Relaxed structures from a DFT study of an N vacancy near the interface of Si3N4 on the polar faces of Al0.25Ga0.75N

They can include metastable forms and reference structures, such as a clean host or a free molecule. Learned potentials proposed many of the starting structures, and made any amorphous part.

A periodic cell (Al20Ga55H21N145Si50, charge +3), relaxed in r2SCAN:
291
Lattice="11.4786 0 0 -0.4415 11.4701 0 -0.3003 -0.2072 23.7841" pbc="T T T"
H 7.32 10.248 0.016
N 10.247 1.203 0.446
N 0.056 6.586 0.608
N 9.251 4.338 0.653
N 6.157 4.994 0.737
N 7.023 1.941 0.759
N 2.149 8.861 0.844
N 10.591 9.655 0.822
N 4.319 11.05 0.775
N 1.668 0.388 0.946
N 3.881 2.682 0.857
N 0.811 3.497 0.943
N 3.132 5.769 0.906
N 8.342 7.339 0.936
N 5.276 8.016 0.891
N 7.499 10.39 0.998
Ga 8.757 2.458 1.266
Al 9.275 10.938 1.321
Ga 6.562 0.241 1.424
Al 0.442 1.636 1.405
Ga 5.741 3.158 1.411
Ga 7.886 5.537 1.449
Al 4.806 6.241 1.43
Ga 1.835 7.02 1.407
Ga 10.158 7.849 1.385
Al 0.87 10.155 1.426
Ga 3.391 0.863 1.468
Ga 2.672 4.075 1.53
Ga 10.979 4.846 1.465
Ga 3.929 9.298 1.501
Ga 7.013 8.599 1.555
N 9.253 10.924 3.227
N 0.385 1.728 3.294
N 8.816 2.494 3.25
N 10.988 4.821 3.349
N 10.13 7.827 3.318
N 0.887 10.059 3.327
N 6.55 0.187 3.363
N 3.513 0.935 3.398
N 5.695 3.3 3.354
N 2.614 4.042 3.441
N 7.859 5.52 3.361
N 4.847 6.304 3.353
N 1.768 7.085 3.379
N 3.921 9.299 3.418
N 6.971 8.591 3.454
Ga 7.022 1.989 3.946
Ga 10.572 9.64 3.947
Ga 1.712 0.42 3.954
Ga 10.119 1.22 3.961
Ga 3.941 2.73 4.013
Ga 0.835 3.495 3.996
Ga 9.221 4.262 3.979
Al 6.114 5.038 3.976
Al 3.076 5.816 3.966
Ga -0.005 6.593 4.017
Ga 8.353 7.322 3.99
Al 5.238 8.057 4.017
Al 2.163 8.839 4.007
Ga 7.477 10.415 3.974
Ga 4.37 11.121 4.043
N 1.711 0.452 5.91
N 10.112 1.221 5.903
N 7.004 1.949 5.906
N 3.916 2.742 5.944
N 0.795 3.535 5.937
N 9.267 4.289 5.916
N 6.123 5.034 5.859
N 3.018 5.836 5.871
N 8.351 7.348 5.917
N 5.206 8.117 5.893
N 2.179 8.842 5.904
N 10.552 9.647 5.888
N 7.438 10.447 5.92
N -0.012 6.55 5.955
N 4.385 11.12 5.988
Al 6.562 0.205 6.535
Ga 8.774 2.489 6.527
Ga 5.688 3.254 6.546
Ga 2.589 4.043 6.542
Al 10.999 4.793 6.535
Ga 7.887 5.55 6.508
Ga 4.794 6.311 6.53
Al 1.738 7.088 6.508
Ga 10.127 7.867 6.534
Ga 6.991 8.635 6.505
Al 3.909 9.356 6.527
Ga 9.224 10.909 6.548
Ga 3.472 0.957 6.575
Ga 0.399 1.731 6.573
Ga 0.847 10.137 6.561
N 6.542 0.221 8.437
N 10.999 4.791 8.429
N 7.832 5.557 8.442
N 1.733 7.094 8.394
N 6.953 8.627 8.448
N 3.93 9.33 8.418
N 3.431 1.01 8.536
N 0.424 1.707 8.539
N 8.761 2.503 8.466
N 5.637 3.287 8.504
N 2.619 4.009 8.502
N 4.833 6.314 8.486
N 10.114 7.913 8.472
N 0.853 10.198 8.531
N 9.218 10.919 8.496
Ga 9.205 4.314 9.028
Ga -0.037 6.606 9.025
Ga 8.325 7.366 9.01
Al 5.231 8.089 9.023
Ga 10.095 1.239 9.11
Ga 6.983 2.002 9.096
Al 3.906 2.764 9.115
Ga 0.848 3.522 9.141
Al 6.112 5.036 9.054
Ga 3.027 5.816 9.097
Ga 2.157 8.859 9.103
Ga 7.433 10.412 9.072
Ga 4.314 11.14 9.054
Al 1.725 0.464 9.169
Ga 10.561 9.694 9.181
N 8.351 7.399 10.924
N 5.213 8.087 10.913
N 3.901 2.787 11.031
N 9.19 4.326 10.955
N 6.125 5.016 10.954
N -0.028 6.654 10.95
N 7.424 10.428 11.035
N 4.254 11.064 10.998
N 1.692 0.484 11.101
N 10.071 1.311 11.055
N 7.029 1.996 11.076
N 2.962 5.851 11.059
N 2.17 8.816 11.072
N 0.819 3.515 11.152
N 10.549 9.765 11.204
Ga 10.96 4.882 11.517
Ga 6.987 8.614 11.534
Ga 6.457 0.179 11.566
Al 8.781 2.589 11.566
Ga 5.672 3.255 11.64
Ga 7.86 5.639 11.555
Ga 4.781 6.277 11.553
Ga 10.102 7.916 11.607
Al 3.923 9.279 11.559
Ga 3.482 0.982 11.704
Al 0.348 1.727 11.658
Al 1.652 7.084 11.657
Ga 9.125 11.041 11.729
Ga 2.599 4.074 11.791
Ga 0.927 10.145 11.817
H 0.221 1.546 13.243
H 3.804 1.193 13.307
N 6.055 0.023 13.401
N 8.917 2.965 13.374
N 6.972 8.314 13.432
N 10.765 5.222 13.455
N 8.045 5.799 13.482
N 4.988 6.123 13.479
N 1.363 7.18 13.541
N 9.983 7.822 13.52
N 4.041 8.731 13.501
N 2.934 4.33 13.72
N 8.991 0.03 13.772
N 5.541 3.194 13.784
N 1.524 9.899 13.754
H -0.052 4.542 13.856
Si 9.114 4.584 13.907
H 4.256 9.673 13.875
H 6.517 3.429 13.999
Si 8.374 7.436 13.996
Si 5.476 7.66 13.992
Si -0.229 6.838 14.141
Si 2.343 8.423 14.216
H 0.443 2.687 14.286
Si 4.545 4.694 14.292
H 9.283 11.002 14.329
Si 5.543 1.375 14.4
Si 6.933 11.21 14.435
Si 8.793 1.736 14.539
N 0.513 3.428 15.005
Si 0.831 10.667 15.043
N 7.209 1.401 15.117
Si 2.112 3.97 15.174
N 1.468 0.862 15.374
N 10.607 10.67 15.507
N 9.145 4.335 15.578
N 5.676 7.676 15.708
N 8.437 7.857 15.715
N 6.594 10.203 15.746
N 4.613 0.549 15.76
N 10.039 1.844 15.759
N 3.281 2.826 15.794
N -0.418 6.745 15.938
N 2.755 8.17 15.885
Si 10.554 3.458 15.971
Si -0.159 0.823 16.134
N 4.636 4.902 16.067
Si 2.947 1.243 16.174
H 8.986 5.133 16.176
N 1.887 5.291 16.325
Si 7.015 8.615 16.268
Si 4.315 8.031 16.572
N 1.229 10.102 16.679
Si 5.291 10.939 16.69
Si 9.743 7.536 16.77
H 6.296 2.159 16.923
Si 4.412 3.414 16.964
Si 0.407 5.665 17.071
Si -0.415 10.184 17.109
Si 3.37 5.485 17.162
N 4.247 9.666 17.228
Si 2.52 9.321 17.275
N 10.963 4.142 17.468
N 5.558 2.349 17.612
H 6.635 6.171 17.654
N -0.184 0.295 17.849
N 2.471 1.46 17.829
N 10.368 8.832 17.792
N 3.893 6.933 17.875
N 6.886 0.138 17.988
N 9.265 6.395 17.966
N 7.075 8.801 17.985
H 1.885 0.717 18.19
N 3.345 4.108 18.2
H 8.584 1.861 18.614
Si 7.718 5.931 18.609
Si 9.724 3.77 18.681
N 0.542 6.421 18.715
Si 7.415 10.375 18.704
Si 5.906 1.219 18.936
Si 2.449 2.817 18.901
N 8.061 4.266 18.899
N 9.5 2.087 19.002
N 2.317 8.979 19.026
Si 10.371 0.624 19.292
Si 10.366 6.376 19.287
Si 3.478 7.667 19.349
N 9.033 10.597 19.351
Si 6.49 8.192 19.54
Si 10.154 9.212 19.479
N 4.923 0.004 19.749
N 0.923 2.832 19.886
N 10.319 4.79 19.949
N 5.638 4.699 19.994
N 4.858 8.279 20.037
N 3.577 2.412 20.117
Si 1.5 6.802 20.09
N 7.41 6.862 20.099
N 6.299 2.333 20.207
N 9.865 7.71 20.211
N 6.694 9.84 20.161
Si 7.115 3.867 20.269
N 2.141 0.272 20.367
N 0.074 9.736 20.399
Si 1.802 10.032 20.375
Si 3.736 0.803 20.65
Si 4.83 3.373 20.633
Si 4.854 9.939 20.644
Si -0.087 3.89 20.81
Si 1.107 1.443 21.006
H -0.31 10.489 20.991
N 10.988 0.758 21.062
Si 8.623 7.373 21.347
H 0.281 8.175 21.403
N 3.168 9.874 21.509
N 0.685 7.239 21.563
Si 7.277 10.129 21.773
N 8.377 0.301 22.034
N 7.452 4.134 21.995
N 0.618 4.761 22.143
N 10.308 3.016 22.215
N 8.171 8.751 22.185
N 5.559 10.241 22.244
N 4.094 0.928 22.319
N 4.543 3.634 22.297
N 9.494 6.043 22.285
H 5.651 6.058 22.288
Si 9.858 1.152 22.391
N 1.716 2.243 22.444
H 7.607 0.81 22.488
Si -0.24 6.199 22.631
Si 8.984 4.395 22.7
Si 5.858 4.678 22.77
Si 4.048 10.817 22.821
Si 3.479 2.388 22.929
Si 0.537 3.31 23.059
H 1.926 8.633 23.608
H 10.239 9.414 23.583
H 7.988 7.29 23.713
H 5.007 7.874 23.655

A periodic cell (Al20Ga55H21N145Si50, charge +3), relaxed in r2SCAN:
291
Lattice="11.4786 0 0 -0.4415 11.4701 0 -0.3003 -0.2072 23.7841" pbc="T T T"
H 7.383 10.202 0.017
N 10.23 1.173 0.436
N 9.177 4.282 0.634
N 6.986 1.906 0.743
N 6.117 4.964 0.737
N 4.309 10.996 0.728
N 3.861 2.649 0.84
N -0.007 6.481 0.837
N 1.652 0.348 0.923
N 0.781 3.467 0.939
N 3.096 5.742 0.908
N 5.244 7.985 0.901
N 2.107 8.812 0.87
N 10.554 9.626 0.91
N 8.299 7.301 0.969
N 7.486 10.359 1.008
Ga 8.717 2.41 1.259
Ga 6.539 0.205 1.409
Ga 3.376 0.824 1.44
Al 0.434 1.6 1.389
Ga 5.712 3.123 1.409
Al 4.768 6.21 1.442
Al 9.246 10.93 1.376
Ga 2.652 4.042 1.532
Ga 10.909 4.732 1.54
Ga 7.84 5.486 1.471
Ga 1.82 6.97 1.495
Ga 10.1 7.818 1.498
Ga 3.906 9.272 1.51
Al 0.85 10.142 1.466
Ga 6.973 8.579 1.575
N 8.794 2.464 3.247
N 0.371 1.698 3.285
N 9.229 10.908 3.265
N 6.53 0.158 3.352
N 3.5 0.905 3.377
N 5.676 3.274 3.351
N 2.595 4.012 3.444
N 10.954 4.766 3.407
N 7.836 5.489 3.377
N 4.826 6.277 3.361
N 1.751 7.057 3.434
N 10.097 7.803 3.393
N 3.901 9.275 3.423
N 0.869 10.03 3.351
N 6.949 8.568 3.467
Ga 7 1.959 3.945
Ga 1.702 0.4 3.957
Ga 10.106 1.207 3.974
Ga 3.925 2.698 4.011
Ga 0.824 3.453 4.018
Ga 9.186 4.222 4.013
Al 6.09 5.009 3.987
Al 3.063 5.78 3.991
Ga -0.028 6.551 4.05
Ga 8.315 7.292 4.027
Al 5.216 8.031 4.028
Al 2.148 8.817 4.035
Ga 10.554 9.627 3.985
Ga 7.452 10.395 3.991
Ga 4.354 11.099 4.045
N 1.707 0.434 5.909
N 10.107 1.208 5.91
N 6.995 1.93 5.903
N 3.91 2.72 5.939
N 9.251 4.268 5.938
N 6.113 5.015 5.864
N 3.014 5.811 5.885
N 8.335 7.329 5.942
N 5.196 8.098 5.899
N 2.174 8.826 5.919
N 10.547 9.632 5.913
N 7.427 10.431 5.929
N 0.792 3.511 5.951
N -0.02 6.527 5.977
N 4.378 11.102 5.987
Al 6.553 0.19 6.542
Ga 8.764 2.469 6.538
Al 10.992 4.77 6.548
Ga 7.872 5.529 6.527
Ga 4.789 6.293 6.543
Al 1.736 7.069 6.518
Ga 10.119 7.849 6.549
Ga 6.978 8.62 6.519
Al 3.905 9.34 6.536
Ga 3.467 0.94 6.58
Ga 0.397 1.709 6.584
Ga 5.68 3.235 6.55
Ga 2.587 4.019 6.553
Ga 0.846 10.123 6.576
Ga 9.215 10.897 6.557
N 6.543 0.214 8.438
N 11.005 4.778 8.435
N 1.745 7.083 8.396
N 3.938 9.32 8.418
N 3.433 1 8.534
N 0.431 1.69 8.542
N 8.764 2.494 8.469
N 5.64 3.281 8.502
N 2.626 3.997 8.503
N 7.833 5.548 8.452
N 4.841 6.307 8.489
N 10.12 7.902 8.48
N 6.955 8.62 8.454
N 0.864 10.187 8.537
N 9.22 10.911 8.497
Ga 9.21 4.307 9.03
Ga -0.022 6.596 9.023
Ga 8.328 7.358 9.014
Al 5.236 8.081 9.034
Ga 10.099 1.231 9.109
Ga 6.986 1.998 9.097
Al 3.911 2.754 9.119
Ga 0.856 3.507 9.142
Al 6.115 5.029 9.066
Ga 3.038 5.805 9.103
Ga 2.171 8.847 9.109
Ga 7.435 10.406 9.074
Ga 4.315 11.129 9.054
Al 1.733 0.453 9.178
Ga 10.569 9.69 9.178
N 0.007 6.653 10.943
N 8.364 7.403 10.922
N 5.23 8.09 10.918
N 10.083 1.312 11.044
N 3.914 2.78 11.026
N 9.207 4.332 10.95
N 6.137 5.02 10.959
N 7.436 10.431 11.031
N 4.261 11.063 10.992
N 1.707 0.477 11.111
N 7.043 2.004 11.067
N 0.832 3.504 11.139
N 2.986 5.844 11.05
N 2.201 8.81 11.069
N 10.571 9.772 11.191
Ga 6.466 0.189 11.544
Ga 10.986 4.879 11.496
Ga 6.999 8.619 11.537
Al 8.796 2.593 11.553
Ga 5.681 3.26 11.646
Ga 7.873 5.642 11.557
Ga 4.796 6.285 11.574
Ga 10.129 7.917 11.569
Al 3.95 9.282 11.58
Ga 3.499 0.985 11.695
Al 0.357 1.723 11.654
Al 1.694 7.079 11.657
Ga 9.14 11.044 11.715
Ga 2.607 4.072 11.793
Ga 0.957 10.127 11.813
H 0.213 1.538 13.234
H 3.848 1.22 13.32
N 6.038 0.041 13.364
N 8.96 2.977 13.353
N 10.821 5.228 13.429
N 7.013 8.322 13.433
N 8.1 5.816 13.475
N 5.007 6.142 13.492
N 1.436 7.178 13.543
N 10.049 7.845 13.472
N 4.102 8.738 13.528
N 8.998 0.059 13.745
N 5.529 3.21 13.745
N 2.916 4.33 13.684
N 1.592 9.874 13.744
H -0.002 4.549 13.838
Si 9.167 4.596 13.868
Si 8.441 7.457 13.94
H 4.31 9.683 13.896
H 6.495 3.443 13.997
Si 5.531 7.652 14.027
Si -0.17 6.853 14.077
Si 4.513 4.702 14.247
Si 2.43 8.393 14.245
H 0.448 2.676 14.267
H 9.257 11.006 14.307
Si 5.493 1.387 14.355
Si 6.924 11.28 14.378
Si 8.79 1.765 14.522
N 0.527 3.406 14.995
Si 0.865 10.663 14.99
N 7.196 1.452 15.063
Si 2.131 3.952 15.132
N 1.463 0.86 15.322
N 9.208 4.347 15.54
N 10.642 10.643 15.534
N 8.537 7.971 15.645
N 4.609 0.519 15.749
N 5.791 7.697 15.749
N 6.609 10.282 15.682
N 10.034 1.838 15.762
N 3.265 2.782 15.758
N -0.368 6.775 15.865
N 2.887 8.112 15.944
Si 10.583 3.445 15.958
N 4.592 4.865 16.009
Si -0.142 0.832 16.09
H 9.151 5.199 16.07
Si 2.942 1.213 16.154
Si 7.111 8.735 16.174
N 1.868 5.288 16.305
H 7.08 5.527 16.618
N 1.351 10.114 16.59
Si 9.814 7.559 16.665
Si 4.444 7.932 16.702
Si 5.334 10.97 16.67
H 6.287 2.179 16.893
Si 4.381 3.379 16.905
Si 0.39 5.676 17.033
Si 3.35 5.445 17.133
Si -0.271 10.259 17.113
Si 2.698 9.372 17.187
N 4.401 9.638 17.273
N 10.955 4.153 17.464
N 5.563 2.397 17.586
N -0.115 0.328 17.846
N 2.483 1.41 17.818
N 9.261 6.433 17.825
Si 7.693 5.723 17.926
N 10.65 8.814 17.872
N 7.327 9.034 17.859
N 6.922 0.255 17.982
N 4.081 6.738 17.955
H 2.003 0.629 18.239
N 3.314 4.055 18.156
H 8.611 1.827 18.609
N 0.413 6.565 18.605
Si 9.704 3.749 18.664
Si 7.485 10.54 18.669
N 8.022 4.256 18.774
Si 0.72 8.221 18.806
N 2.198 9.03 18.812
Si 5.889 1.291 18.945
Si 2.425 2.786 18.863
N 9.521 2.082 18.996
N 6.779 6.679 18.967
Si 10.231 6.357 19.229
Si 10.462 0.678 19.311
Si 6.643 8.319 19.269
N 9.107 10.668 19.334
Si 5.103 6.462 19.357
Si 10.05 9.255 19.564
N 4.946 -0.031 19.723
N 0.903 2.843 19.891
N 10.275 4.808 19.929
N 5.371 4.85 19.993
N 5.091 8.107 20.011
N 3.517 2.353 20.11
Si 6.986 4.003 20.135
N 9.575 7.682 20.135
N 6.805 9.862 20.1
N 6.233 2.45 20.199
N 0.215 9.215 20.201
Si 1.852 9.958 20.328
N 2.096 0.187 20.389
Si 3.729 0.732 20.613
Si 4.748 3.362 20.595
Si 4.872 9.771 20.582
Si -0.067 3.971 20.798
Si 1.109 1.429 21.018
N 11.005 0.742 21.065
N 3.215 9.786 21.43
H 0.114 8.204 21.496
Si 7.305 10.194 21.738
Si 9.297 7.663 21.831
N 7.36 4.262 21.893
N 8.359 0.371 21.967
N 10.298 3.046 22.201
N 0.578 4.874 22.183
N 8.361 8.949 22.248
N 5.589 10.172 22.183
N 4.063 0.877 22.292
H 7.567 0.921 22.322
N 4.502 3.622 22.274
Si 9.861 1.153 22.372
N 1.701 2.277 22.435
N 9.468 5.994 22.417
H 5.53 6.088 22.356
N -0.326 7.807 22.36
Si 8.887 4.363 22.674
Si 5.783 4.691 22.77
Si 4.082 10.773 22.767
Si 3.468 2.358 22.908
Si -0.358 6.13 22.913
Si 0.515 3.346 23.054
H -0.058 8.435 23.11
H 1.951 8.592 23.643
H 7.919 7.179 23.744
H 4.978 7.841 23.666
H 10.078 9.463 23.687

A periodic cell (Al20Ga55H21N145Si50, charge +3), relaxed in r2SCAN:
291
Lattice="11.4786 0 0 -0.4415 11.4701 0 -0.3003 -0.2072 23.7841" pbc="T T T"
H 7.373 10.246 0.003
N 10.254 1.202 0.431
N 9.244 4.357 0.595
N 0.131 6.591 0.578
N 7.036 1.949 0.727
N 6.163 4.997 0.724
N 4.352 11.05 0.748
N 3.883 2.682 0.835
N 3.153 5.77 0.849
N 2.181 8.869 0.837
N 10.617 9.659 0.828
N 1.685 0.382 0.933
N 0.813 3.492 0.92
N 8.355 7.332 0.941
N 5.3 8.018 0.882
N 7.52 10.395 0.989
Ga 8.773 2.46 1.24
Al 9.293 10.944 1.321
Ga 6.585 0.249 1.408
Ga 3.407 0.848 1.45
Al 0.453 1.619 1.392
Ga 5.752 3.15 1.393
Ga 10.989 4.862 1.419
Ga 7.904 5.523 1.445
Al 4.887 6.257 1.446
Ga 1.807 7.076 1.444
Ga 10.193 7.841 1.362
Al 0.895 10.164 1.435
Ga 2.647 4 1.527
Ga 3.959 9.316 1.492
Ga 7.039 8.616 1.562
N 8.831 2.496 3.227
N 9.27 10.922 3.223
N 6.568 0.188 3.347
N 0.402 1.728 3.28
N 5.704 3.299 3.334
N 10.997 4.825 3.312
N 4.838 6.296 3.329
N 10.15 7.822 3.296
N 0.907 10.049 3.328
N 3.529 0.936 3.38
N 2.629 4.063 3.41
N 7.865 5.517 3.35
N 1.803 7.072 3.369
N 3.939 9.301 3.406
N 6.985 8.588 3.451
Ga 7.037 1.989 3.939
Ga 10.588 9.637 3.947
Ga 1.729 0.42 3.951
Ga 10.133 1.222 3.955
Ga 3.957 2.725 4.008
Ga 0.836 3.496 3.985
Ga 9.235 4.259 3.969
Al 6.126 5.029 3.974
Al 3.088 5.81 4.005
Ga 0.002 6.585 4.012
Ga 8.371 7.319 3.988
Al 5.251 8.062 4.017
Al 2.186 8.843 4.013
Ga 7.492 10.419 3.978
Ga 4.389 11.128 4.041
N 6.131 5.035 5.846
N 1.724 0.448 5.901
N 10.123 1.219 5.892
N 7.014 1.949 5.894
N 3.924 2.742 5.929
N 0.808 3.534 5.919
N 9.28 4.288 5.9
N 3.03 5.832 5.88
N 0.005 6.548 5.941
N 8.365 7.346 5.909
N 5.217 8.111 5.884
N 2.194 8.835 5.898
N 10.565 9.642 5.883
N 7.448 10.446 5.915
N 4.398 11.117 5.98
Al 6.573 0.205 6.54
Ga 8.786 2.487 6.525
Ga 5.697 3.252 6.547
Al 11.011 4.791 6.534
Ga 7.898 5.546 6.508
Ga 4.811 6.311 6.546
Al 1.75 7.088 6.521
Ga 10.14 7.865 6.541
Ga 7.002 8.633 6.51
Al 3.922 9.354 6.533
Ga 3.483 0.954 6.58
Ga 0.411 1.726 6.572
Ga 2.598 4.034 6.554
Ga 0.86 10.133 6.567
Ga 9.236 10.906 6.552
N 6.55 0.219 8.435
N 11.012 4.787 8.42
N 7.84 5.552 8.434
N 1.746 7.093 8.396
N 6.959 8.624 8.446
N 3.939 9.326 8.415
N 3.439 1.005 8.531
N 0.435 1.698 8.53
N 8.772 2.5 8.456
N 5.644 3.287 8.495
N 2.628 4.004 8.499
N 4.844 6.314 8.488
N 10.125 7.907 8.472
N 0.866 10.189 8.528
N 9.227 10.912 8.493
Ga 9.217 4.311 9.03
Ga -0.022 6.601 9.034
Ga 8.331 7.362 9.017
Al 5.236 8.09 9.041
Ga 10.104 1.234 9.112
Ga 6.992 2.003 9.098
Al 3.914 2.758 9.124
Ga 0.857 3.513 9.147
Al 6.121 5.033 9.065
Ga 3.038 5.812 9.113
Ga 2.172 8.856 9.125
Ga 7.439 10.41 9.084
Ga 4.32 11.133 9.067
Al 1.734 0.455 9.179
Ga 10.575 9.692 9.192
N 9.202 4.321 10.949
N 8.351 7.396 10.923
N 5.211 8.09 10.925
N 10.076 1.301 11.05
N 3.905 2.779 11.027
N 6.129 5.014 10.957
N -0.006 6.647 10.951
N 7.423 10.427 11.043
N 4.254 11.057 11.002
N 1.694 0.463 11.105
N 7.037 2.002 11.066
N 0.823 3.498 11.14
N 2.973 5.843 11.058
N 2.185 8.809 11.088
N 10.563 9.763 11.206
Ga 10.976 4.873 11.517
Ga 6.453 0.191 11.566
Al 8.791 2.583 11.565
Ga 7.866 5.631 11.564
Ga 4.788 6.278 11.581
Ga 10.112 7.908 11.594
Ga 6.982 8.61 11.552
Al 3.932 9.277 11.608
Ga 3.479 0.98 11.719
Al 0.354 1.712 11.663
Ga 5.671 3.253 11.652
Al 1.676 7.074 11.683
Ga 9.129 11.034 11.738
Ga 2.597 4.066 11.808
Ga 0.947 10.124 11.858
H 0.228 1.52 13.245
H 3.734 1.184 13.313
N 6.026 0.074 13.389
N 8.953 2.95 13.367
N 10.799 5.209 13.447
N 6.971 8.292 13.439
N 8.073 5.78 13.479
N 4.988 6.122 13.495
N 10.005 7.818 13.489
N 1.398 7.155 13.563
N 4.06 8.71 13.567
N 2.891 4.322 13.703
N 8.976 0.03 13.783
N 5.513 3.199 13.771
N 1.58 9.842 13.809
H -0.021 4.532 13.858
Si 9.15 4.57 13.887
H 4.259 9.651 13.948
H 6.48 3.452 14.01
Si 8.395 7.424 13.958
Si 5.488 7.633 14.045
Si -0.209 6.84 14.113
H 0.445 2.646 14.296
Si 4.486 4.694 14.264
Si 2.387 8.352 14.306
H 9.248 10.979 14.337
Si 5.526 1.401 14.419
Si 6.896 11.268 14.422
Si 8.798 1.743 14.551
N 0.518 3.385 15.015
N 7.205 1.445 15.112
Si 0.878 10.606 15.088
Si 2.109 3.95 15.161
N 1.48 0.806 15.394
N 10.643 10.628 15.526
N 9.198 4.323 15.559
N 8.456 7.917 15.65
N 6.506 10.251 15.697
N 4.59 0.518 15.776
N 10.045 1.819 15.784
N 3.256 2.781 15.777
N 5.719 7.687 15.768
N -0.417 6.784 15.893
Si 10.584 3.434 15.988
N 4.56 4.876 16.024
N 2.812 8.022 16.011
Si -0.143 0.789 16.126
H 9.145 5.176 16.091
Si 2.947 1.21 16.186
Si 7.05 8.71 16.181
N 1.828 5.28 16.341
H 7.018 5.532 16.642
Si 9.747 7.576 16.691
Si 4.38 7.932 16.728
N 1.275 10.001 16.722
Si 5.224 10.914 16.714
H 6.267 2.176 16.923
Si 4.365 3.393 16.924
Si 3.316 5.451 17.148
Si 0.366 5.733 17.081
Si -0.369 10.167 17.124
Si 2.526 9.167 17.408
N 4.257 9.596 17.359
N 10.941 4.162 17.489
N 5.547 2.416 17.613
N 2.485 1.394 17.848
N 9.23 6.39 17.83
N 10.293 8.859 17.76
N -0.15 0.275 17.867
Si 7.66 5.719 17.937
N 7.235 9.032 17.863
N 6.85 0.24 17.979
N 4.048 6.729 17.996
H 1.92 0.638 18.206
N 3.299 4.056 18.176
H 8.597 1.818 18.582
Si 9.678 3.743 18.666
N 0.362 6.591 18.685
Si 7.422 10.542 18.663
N 7.991 4.243 18.771
Si 2.42 2.774 18.871
Si 5.867 1.298 18.961
N 9.494 2.072 18.997
N 6.758 6.679 19.003
N 2.099 8.832 19.111
Si 10.205 6.341 19.229
Si 10.417 0.652 19.305
Si 6.577 8.323 19.272
Si 5.076 6.457 19.387
Si 9.968 9.239 19.383
N 9.016 10.682 19.363
N 4.928 -0.021 19.752
N 0.893 2.798 19.867
Si 0.96 7.713 19.877
N 10.233 4.779 19.957
N 5.367 4.854 20.024
N 3.509 2.377 20.139
Si 6.986 4.007 20.138
N 9.525 7.707 20.096
N 5.05 8.093 20.061
N 6.736 9.867 20.099
N 6.229 2.457 20.231
N 0.041 9.4 20.312
N 2.106 0.208 20.395
Si 1.838 10.001 20.404
Si 3.728 0.757 20.634
Si 4.746 3.374 20.613
Si 4.834 9.774 20.608
Si -0.049 3.939 20.755
Si 1.087 1.412 21.009
N 10.983 0.731 21.067
H -0.292 9.279 21.27
N 0.764 7.264 21.492
N 3.201 9.838 21.507
Si 8.971 7.539 21.663
Si 7.252 10.189 21.722
N 7.417 4.351 21.882
N 8.356 0.328 22.019
N 0.643 4.718 22.145
N 10.274 3.022 22.195
N 8.196 8.837 22.25
N 5.573 10.179 22.208
N 4.097 0.913 22.305
N 4.501 3.665 22.297
N 9.618 6.097 22.331
H 7.583 0.855 22.448
Si 9.85 1.154 22.363
N 1.695 2.207 22.445
H 5.529 6.119 22.362
Si -0.04 6.26 22.545
Si 8.984 4.433 22.634
Si 5.825 4.722 22.751
Si 4.085 10.808 22.787
Si 3.465 2.367 22.901
Si 0.488 3.27 23.026
H 2.821 5.53 23.61
H 5.043 7.893 23.647
H 1.923 8.632 23.597
H 10.318 9.458 23.59
H 7.933 7.248 23.724
